Relaxed structures from a DFT study of interstitial C at the coincidence interface of RuAl(110) with N-terminated TiN(111)

They can include metastable forms and reference structures, such as a clean host or a free molecule. Learned potentials proposed many of the starting structures, and made any amorphous part.

A slab (Al78CN84Ru78Ti63), relaxed in r2SCAN with the first 68 atoms held:
304
Lattice="-2.9827 8.4365 0 -17.8964 -4.2182 0 0 0 32.23" pbc="T T F"
Ti -1.321 0.802 12.336
Ti -6.276 -0.769 12.412
Ti -9.238 -0.168 12.442
Ti -15.205 1.019 12.412
Ti -4.257 1.421 12.355
Ti -18.213 1.636 12.414
Ti -8.235 4.855 12.425
Ti -11.225 5.445 12.398
Ti -3.301 6.458 12.401
Ti -11.24 -2.417 12.469
Ti -17.233 -1.185 12.519
Ti -12.188 0.432 12.473
Ti -7.21 2.055 12.483
Ti -10.185 2.658 12.524
Ti -13.209 3.204 12.53
Ti -16.2 3.789 12.487
Ti -5.223 4.242 12.515
Ti -19.212 4.401 12.464
Ti -6.272 7.06 12.455
Ti -14.247 -1.791 12.582
Ti -2.273 3.633 12.556
N -3.921 3.05 13.396
N -17.866 3.3 13.392
N -6.909 3.782 13.394
N -1.998 5.39 13.387
N -2.969 8.17 13.4
N -2.942 0.342 13.499
N -0.981 2.365 13.473
N -14.887 2.618 13.476
N -9.933 4.431 13.505
N -4.916 5.973 13.455
N -12.853 -2.908 13.636
N -15.898 -2.361 13.563
N -10.828 -0.698 13.597
N -16.986 0.495 13.564
N -5.899 0.877 13.577
N -8.864 1.602 13.601
N -11.845 2.06 13.577
N -12.892 4.904 13.593
N -7.933 -1.406 13.687
N -13.88 -0.031 13.684
N -7.905 6.545 13.69
Ru -12.301 -0.96 15.003
Ru -15.267 -0.964 15.062
Ru -9.402 -0.799 15.101
Ru -6.415 -0.804 15.058
Al -1.974 1.276 15.077
Ru -9.4 3.31 15.141
Ru -12.399 3.364 15.148
Al -10.833 5.459 15.139
Al -16.813 -3.007 15.232
Ru -18.279 -0.886 15.155
Al -13.861 1.266 15.199
Al -10.934 1.277 15.225
Ru -6.46 3.392 15.242
Ru -6.472 7.604 15.171
Al -13.825 -3.034 15.338
Al -16.813 1.253 15.299
Al -7.927 1.266 15.298
Al -4.974 1.277 15.258
Ru -18.278 3.332 15.291
Ru -3.528 3.348 15.3
Ru -15.349 3.351 15.258
Al -13.794 5.417 15.286
Al -1.943 5.439 15.27
Al -7.901 5.463 15.307
Al -4.966 5.511 15.307
Ru -3.383 7.598 15.253
C -19.161 4.49 6.235
N -15.915 -2.607 6.449
N -18.132 3.576 6.419
N -20.472 4.042 6.401
N -7.921 -1.297 6.535
N -10.893 -0.69 6.549
N -13.912 -0.126 6.539
N -2.903 0.296 6.486
N -16.838 0.51 6.512
N -5.931 0.908 6.516
N -8.914 1.518 6.545
N -14.907 2.714 6.527
N -3.946 3.125 6.496
N -6.924 3.738 6.516
N -9.913 4.321 6.535
N -12.885 4.925 6.548
N -4.9 5.978 6.482
N -7.919 6.537 6.505
N -12.87 -2.907 6.599
N -11.912 2.102 6.562
N -0.95 2.514 6.55
N -1.943 5.333 6.559
Ti -4.552 7.656 7.185
Ti -9.557 -1.805 7.31
Ti -12.509 -1.178 7.333
Ti -15.526 -0.614 7.304
Ti -4.602 -0.205 7.255
Ti -18.512 0.001 7.306
Ti -7.585 0.403 7.299
Ti -10.553 1.013 7.324
Ti -13.558 1.591 7.309
Ti -2.652 2.018 7.277
Ti -16.509 2.2 7.274
Ti -5.615 2.611 7.272
Ti -8.576 3.22 7.295
Ti -11.554 3.805 7.312
Ti -14.493 4.412 7.337
Ti -3.639 4.801 7.292
Ti -6.586 5.439 7.259
Ti -9.575 6.022 7.282
Ti -17.659 -2.699 7.538
Ti -14.346 -3.371 7.573
Ti -19.531 2.632 7.557
N -15.23 1.017 8.75
N -11.229 -2.386 8.845
N -14.233 -1.776 8.819
N -17.184 -1.175 8.783
N -6.259 -0.77 8.797
N -9.25 -0.169 8.828
N -12.242 0.411 8.834
N -1.272 0.813 8.753
N -4.26 1.432 8.771
N -18.18 1.635 8.769
N -7.251 2.039 8.812
N -10.244 2.634 8.835
N -13.233 3.233 8.827
N -2.284 3.638 8.799
N -16.214 3.826 8.798
N -5.257 4.256 8.767
N -8.249 4.847 8.799
N -11.236 5.443 8.822
N -3.274 6.47 8.758
N -6.248 7.057 8.753
N -19.179 4.441 8.922
Ti -2.941 0.291 9.871
Ti -16.877 0.483 9.943
Ti -5.953 0.895 9.936
Ti -14.898 2.701 9.944
Ti -3.952 3.1 9.938
Ti -6.92 3.724 9.949
Ti -9.909 4.326 9.944
Ti -4.952 5.932 9.915
Ti -7.944 6.535 9.931
Ti -12.855 -2.899 10.038
Ti -15.862 -2.331 10.045
Ti -7.928 -1.311 9.967
Ti -10.863 -0.715 9.986
Ti -13.853 -0.146 9.978
Ti -8.908 1.513 9.994
Ti -11.904 2.103 9.993
Ti -0.997 2.523 9.966
Ti -17.854 3.304 10.004
Ti -12.891 4.932 9.975
Ti -1.952 5.279 9.988
Ti -2.912 8.118 9.951
N -2.628 1.969 11.131
N -19.529 2.774 11.148
N -3.621 4.768 11.14
N -6.592 5.406 11.139
N -4.63 7.586 11.112
N -17.526 -2.847 11.153
N -9.573 -1.838 11.204
N -15.537 -0.668 11.232
N -4.613 -0.253 11.152
N -18.531 -0.068 11.196
N -7.581 0.373 11.205
N -10.568 0.979 11.218
N -13.554 1.548 11.197
N -16.528 2.157 11.175
N -5.601 2.583 11.152
N -8.586 3.197 11.181
N -11.566 3.765 11.195
N -14.524 4.351 11.217
N -17.504 4.996 11.213
N -9.563 6.003 11.159
N -12.555 -1.243 11.259
Ru -12.37 1.204 17.228
Ru -0.47 1.23 17.233
Ru -3.414 1.262 17.249
Ru -9.419 5.468 17.227
Ru -15.367 -2.99 17.287
Al -16.83 -0.885 17.311
Al -13.864 -0.89 17.309
Al -10.889 -0.874 17.33
Al -7.873 -0.867 17.347
Al -4.925 -0.861 17.34
Ru -18.328 1.233 17.279
Ru -15.32 1.203 17.251
Ru -9.406 1.205 17.278
Ru -6.418 1.234 17.292
Al -13.822 3.344 17.314
Al -10.876 3.337 17.273
Al -7.936 3.341 17.343
Al -1.891 3.353 17.333
Ru -3.436 5.449 17.285
Ru -15.323 5.472 17.3
Ru -12.341 5.485 17.254
Ru -6.437 5.463 17.318
Al -4.967 7.565 17.326
Al -19.858 3.339 17.375
Al -16.82 3.342 17.385
Al -4.947 3.354 17.414
Al -16.866 -2.986 19.391
Al -13.861 -2.987 19.411
Ru -18.332 -0.873 19.416
Ru -15.354 -0.877 19.405
Ru -12.373 -0.875 19.414
Ru -9.39 -0.875 19.427
Ru -6.406 -0.869 19.426
Al -16.834 1.238 19.396
Al -13.852 1.235 19.395
Al -10.89 1.232 19.4
Al -7.911 1.234 19.417
Al -4.906 1.243 19.404
Al -1.935 1.239 19.389
Ru -18.34 3.349 19.435
Ru -15.335 3.346 19.418
Ru -12.359 3.342 19.387
Ru -9.407 3.342 19.404
Ru -6.43 3.34 19.446
Ru -3.414 3.345 19.437
Al -13.84 5.452 19.412
Al -10.876 5.456 19.404
Al -7.926 5.454 19.407
Al -4.923 5.45 19.418
Al -1.933 5.458 19.41
Ru -6.413 7.569 19.427
Ru -3.443 7.568 19.426
Ru -15.359 -2.983 21.525
Al -16.842 -0.873 21.523
Al -13.865 -0.876 21.522
Al -10.882 -0.875 21.527
Al -7.9 -0.871 21.53
Al -4.918 -0.868 21.534
Ru -18.332 1.238 21.525
Ru -15.35 1.236 21.523
Ru -12.372 1.233 21.526
Ru -9.397 1.235 21.531
Ru -6.409 1.238 21.534
Ru -3.422 1.242 21.53
Ru -0.445 1.238 21.526
Al -19.835 3.344 21.525
Al -16.838 3.345 21.519
Al -13.85 3.344 21.513
Al -10.886 3.345 21.518
Al -7.917 3.346 21.531
Al -4.918 3.347 21.528
Al -1.927 3.35 21.53
Ru -15.35 5.454 21.528
Ru -12.368 5.455 21.531
Ru -9.394 5.457 21.534
Ru -6.416 5.455 21.532
Ru -3.428 5.456 21.532
Al -4.922 7.565 21.534
Al -16.847 -2.981 23.63
Al -13.864 -2.982 23.627
Ru -18.336 -0.871 23.621
Ru -15.354 -0.873 23.619
Ru -12.374 -0.874 23.621
Ru -9.392 -0.871 23.625
Ru -6.409 -0.869 23.628
Al -16.843 1.237 23.628
Al -13.862 1.236 23.63
Al -10.885 1.236 23.635
Al -7.903 1.238 23.635
Al -4.916 1.239 23.635
Al -1.932 1.239 23.636
Ru -18.335 3.346 23.617
Ru -15.351 3.346 23.615
Ru -12.373 3.346 23.619
Ru -9.396 3.346 23.624
Ru -6.412 3.347 23.624
Ru -3.425 3.348 23.623
Al -13.862 5.455 23.633
Al -10.882 5.456 23.639
Al -7.903 5.456 23.639
Al -4.92 5.457 23.634
Al -1.931 5.456 23.629
Ru -6.409 7.568 23.627
Ru -3.424 7.565 23.623
Ru -15.356 -2.981 25.722
Al -16.844 -0.869 25.706
Al -13.866 -0.87 25.707
Al -10.885 -0.872 25.71
Al -7.901 -0.87 25.712
Al -4.917 -0.874 25.713
Ru -18.335 1.241 25.722
Ru -15.354 1.243 25.724
Ru -12.375 1.238 25.728
Ru -9.393 1.237 25.73
Ru -6.407 1.239 25.728
Ru -3.424 1.239 25.729
Ru -0.44 1.239 25.727
Al -19.828 3.346 25.706
Al -16.845 3.348 25.702
Al -13.864 3.349 25.705
Al -10.886 3.347 25.709
Al -7.902 3.346 25.71
Al -4.916 3.347 25.709
Al -1.931 3.348 25.708
Ru -15.358 5.456 25.724
Ru -12.375 5.458 25.73
Ru -9.394 5.455 25.733
Ru -6.407 5.453 25.73
Ru -3.423 5.456 25.724
Al -4.915 7.564 25.71

A slab (Al78CN84Ru78Ti63), relaxed in r2SCAN with the first 68 atoms held:
304
Lattice="-2.9827 8.4365 0 -17.8964 -4.2182 0 0 0 32.23" pbc="T T F"
Ti -1.321 0.802 12.336
Ti -6.276 -0.769 12.412
Ti -9.238 -0.168 12.442
Ti -15.205 1.019 12.412
Ti -4.257 1.421 12.355
Ti -18.213 1.636 12.414
Ti -8.235 4.855 12.425
Ti -11.225 5.445 12.398
Ti -3.301 6.458 12.401
Ti -11.24 -2.417 12.469
Ti -17.233 -1.185 12.519
Ti -12.188 0.432 12.473
Ti -7.21 2.055 12.483
Ti -10.185 2.658 12.524
Ti -13.209 3.204 12.53
Ti -16.2 3.789 12.487
Ti -5.223 4.242 12.515
Ti -19.212 4.401 12.464
Ti -6.272 7.06 12.455
Ti -14.247 -1.791 12.582
Ti -2.273 3.633 12.556
N -3.921 3.05 13.396
N -17.866 3.3 13.392
N -6.909 3.782 13.394
N -1.998 5.39 13.387
N -2.969 8.17 13.4
N -2.942 0.342 13.499
N -0.981 2.365 13.473
N -14.887 2.618 13.476
N -9.933 4.431 13.505
N -4.916 5.973 13.455
N -12.853 -2.908 13.636
N -15.898 -2.361 13.563
N -10.828 -0.698 13.597
N -16.986 0.495 13.564
N -5.899 0.877 13.577
N -8.864 1.602 13.601
N -11.845 2.06 13.577
N -12.892 4.904 13.593
N -7.933 -1.406 13.687
N -13.88 -0.031 13.684
N -7.905 6.545 13.69
Ru -12.301 -0.96 15.003
Ru -15.267 -0.964 15.062
Ru -9.402 -0.799 15.101
Ru -6.415 -0.804 15.058
Al -1.974 1.276 15.077
Ru -9.4 3.31 15.141
Ru -12.399 3.364 15.148
Al -10.833 5.459 15.139
Al -16.813 -3.007 15.232
Ru -18.279 -0.886 15.155
Al -13.861 1.266 15.199
Al -10.934 1.277 15.225
Ru -6.46 3.392 15.242
Ru -6.472 7.604 15.171
Al -13.825 -3.034 15.338
Al -16.813 1.253 15.299
Al -7.927 1.266 15.298
Al -4.974 1.277 15.258
Ru -18.278 3.332 15.291
Ru -3.528 3.348 15.3
Ru -15.349 3.351 15.258
Al -13.794 5.417 15.286
Al -1.943 5.439 15.27
Al -7.901 5.463 15.307
Al -4.966 5.511 15.307
Ru -3.383 7.598 15.253
C -3.769 6.98 5.957
N -4.635 6.115 6.136
N -3.039 7.946 6.237
N -15.885 -2.346 6.537
N -7.935 -1.287 6.53
N -16.822 0.49 6.518
N -5.953 0.94 6.511
N -8.926 1.52 6.534
N -0.92 2.469 6.502
N -14.851 2.71 6.548
N -3.928 3.16 6.519
N -17.843 3.29 6.549
N -6.923 3.768 6.517
N -9.923 4.323 6.525
N -7.927 6.532 6.52
N -12.887 -2.918 6.556
N -10.905 -0.697 6.552
N -13.87 -0.108 6.551
N -2.956 0.294 6.582
N -11.892 2.108 6.557
N -12.894 4.925 6.553
N -1.899 5.302 6.559
Ti -17.497 -2.786 7.329
Ti -9.582 -1.809 7.306
Ti -12.542 -1.217 7.322
Ti -15.505 -0.626 7.303
Ti -4.68 -0.181 7.284
Ti -18.445 -0.044 7.292
Ti -7.609 0.411 7.298
Ti -10.57 0.997 7.325
Ti -13.529 1.589 7.322
Ti -2.602 2.026 7.265
Ti -16.472 2.178 7.304
Ti -5.606 2.641 7.278
Ti -8.605 3.212 7.284
Ti -11.572 3.808 7.312
Ti -14.534 4.41 7.323
Ti -17.497 5.006 7.323
Ti -9.615 6.023 7.279
Ti -19.352 2.709 7.413
Ti -3.482 4.734 7.419
Ti -6.728 5.405 7.378
Ti -4.804 7.743 7.646
N -5.264 4.277 8.749
N -11.231 -2.39 8.845
N -14.214 -1.805 8.836
N -17.197 -1.212 8.762
N -6.261 -0.761 8.793
N -9.25 -0.166 8.829
N -12.226 0.417 8.846
N -1.299 0.837 8.771
N -15.205 1.009 8.828
N -4.303 1.439 8.804
N -18.184 1.616 8.785
N -7.256 2.044 8.814
N -10.228 2.64 8.835
N -13.208 3.231 8.846
N -2.288 3.63 8.755
N -16.191 3.833 8.833
N -19.213 4.414 8.772
N -8.233 4.859 8.757
N -11.223 5.449 8.817
N -3.299 6.451 8.788
N -6.284 7.036 8.776
Ti -16.846 0.466 9.936
Ti -5.969 0.902 9.936
Ti -1.007 2.48 9.919
Ti -3.975 3.085 9.948
Ti -9.888 4.333 9.934
Ti -7.92 6.558 9.941
Ti -2.896 8.089 9.927
Ti -12.867 -2.909 9.999
Ti -15.847 -2.324 9.986
Ti -7.932 -1.311 9.969
Ti -10.864 -0.715 9.985
Ti -13.838 -0.134 9.985
Ti -2.995 0.295 9.952
Ti -8.913 1.515 9.996
Ti -11.891 2.105 9.995
Ti -14.862 2.7 9.97
Ti -17.814 3.299 9.964
Ti -6.907 3.702 9.968
Ti -12.884 4.932 9.974
Ti -1.948 5.305 9.986
Ti -4.939 5.886 9.983
N -17.52 -2.858 11.129
N -2.622 1.984 11.143
N -19.518 2.779 11.132
N -3.613 4.764 11.144
N -4.63 7.584 11.127
N -9.571 -1.838 11.203
N -12.557 -1.255 11.246
N -15.539 -0.68 11.224
N -4.636 -0.252 11.183
N -18.521 -0.07 11.17
N -7.587 0.372 11.208
N -10.565 0.978 11.221
N -13.546 1.543 11.205
N -16.528 2.149 11.17
N -5.609 2.58 11.165
N -8.587 3.2 11.182
N -11.556 3.772 11.195
N -14.526 4.354 11.215
N -17.505 4.989 11.195
N -6.591 5.4 11.153
N -9.569 6.005 11.162
Ru -12.37 1.204 17.228
Ru -0.471 1.229 17.234
Ru -3.415 1.26 17.25
Ru -9.419 5.468 17.227
Ru -15.367 -2.99 17.287
Al -16.831 -0.886 17.311
Al -13.864 -0.89 17.31
Al -10.89 -0.875 17.329
Al -7.873 -0.868 17.345
Al -4.925 -0.862 17.341
Ru -18.328 1.231 17.278
Ru -15.32 1.202 17.251
Ru -9.406 1.205 17.278
Ru -6.418 1.233 17.291
Al -13.822 3.343 17.314
Al -10.876 3.337 17.274
Al -7.937 3.341 17.343
Al -1.893 3.351 17.333
Ru -3.436 5.449 17.285
Ru -15.323 5.472 17.3
Ru -12.342 5.485 17.254
Ru -6.436 5.462 17.317
Al -4.967 7.565 17.326
Al -19.857 3.338 17.374
Al -16.82 3.341 17.385
Al -4.946 3.353 17.415
Al -16.867 -2.986 19.391
Al -13.861 -2.987 19.412
Ru -18.332 -0.874 19.416
Ru -15.354 -0.877 19.405
Ru -12.373 -0.875 19.414
Ru -9.391 -0.875 19.427
Ru -6.406 -0.869 19.426
Al -16.835 1.238 19.396
Al -13.853 1.234 19.395
Al -10.891 1.232 19.399
Al -7.911 1.234 19.417
Al -4.907 1.243 19.405
Al -1.935 1.239 19.389
Ru -18.34 3.349 19.435
Ru -15.335 3.345 19.417
Ru -12.359 3.341 19.387
Ru -9.407 3.341 19.404
Ru -6.43 3.339 19.446
Ru -3.414 3.344 19.438
Al -4.924 5.45 19.418
Al -13.84 5.451 19.413
Al -10.876 5.456 19.404
Al -7.926 5.453 19.407
Al -1.933 5.458 19.411
Ru -6.414 7.568 19.427
Ru -3.444 7.567 19.426
Ru -15.359 -2.984 21.525
Al -16.843 -0.874 21.523
Al -13.866 -0.876 21.522
Al -10.883 -0.875 21.526
Al -7.9 -0.871 21.53
Al -4.918 -0.869 21.534
Ru -18.332 1.237 21.526
Ru -15.351 1.235 21.523
Ru -12.372 1.233 21.525
Ru -9.397 1.234 21.531
Ru -6.41 1.238 21.534
Ru -3.423 1.241 21.53
Ru -0.445 1.238 21.526
Al -19.835 3.344 21.525
Al -16.839 3.345 21.519
Al -13.85 3.343 21.513
Al -10.886 3.344 21.518
Al -7.918 3.345 21.531
Al -4.919 3.347 21.529
Al -1.927 3.349 21.531
Ru -15.351 5.453 21.528
Ru -12.369 5.454 21.531
Ru -9.394 5.457 21.534
Ru -6.417 5.454 21.532
Ru -3.429 5.455 21.532
Al -4.922 7.564 21.534
Al -16.848 -2.981 23.631
Al -13.864 -2.982 23.628
Ru -18.336 -0.872 23.622
Ru -15.355 -0.874 23.619
Ru -12.375 -0.875 23.621
Ru -9.392 -0.872 23.625
Ru -6.41 -0.869 23.628
Al -16.843 1.236 23.629
Al -13.863 1.235 23.63
Al -10.885 1.236 23.635
Al -7.904 1.237 23.635
Al -4.917 1.238 23.636
Al -1.932 1.238 23.636
Ru -18.336 3.345 23.617
Ru -15.351 3.345 23.615
Ru -12.373 3.346 23.619
Ru -9.397 3.345 23.624
Ru -6.412 3.346 23.624
Ru -3.426 3.348 23.624
Al -13.863 5.454 23.634
Al -10.882 5.456 23.639
Al -7.903 5.456 23.64
Al -4.921 5.456 23.634
Al -1.931 5.455 23.629
Ru -6.409 7.567 23.627
Ru -3.425 7.565 23.623
Ru -15.356 -2.982 25.723
Al -16.845 -0.87 25.707
Al -13.866 -0.871 25.707
Al -10.885 -0.872 25.71
Al -7.901 -0.871 25.713
Al -4.917 -0.874 25.713
Ru -18.335 1.24 25.723
Ru -15.354 1.242 25.724
Ru -12.375 1.237 25.728
Ru -9.394 1.236 25.73
Ru -6.407 1.238 25.728
Ru -3.425 1.238 25.729
Ru -0.44 1.237 25.727
Al -19.828 3.345 25.706
Al -16.845 3.347 25.703
Al -13.864 3.349 25.705
Al -10.886 3.346 25.709
Al -7.903 3.345 25.711
Al -4.917 3.347 25.709
Al -1.931 3.348 25.708
Ru -15.359 5.455 25.724
Ru -12.375 5.457 25.73
Ru -9.394 5.454 25.733
Ru -6.408 5.452 25.73
Ru -3.424 5.455 25.724
Al -4.916 7.563 25.711
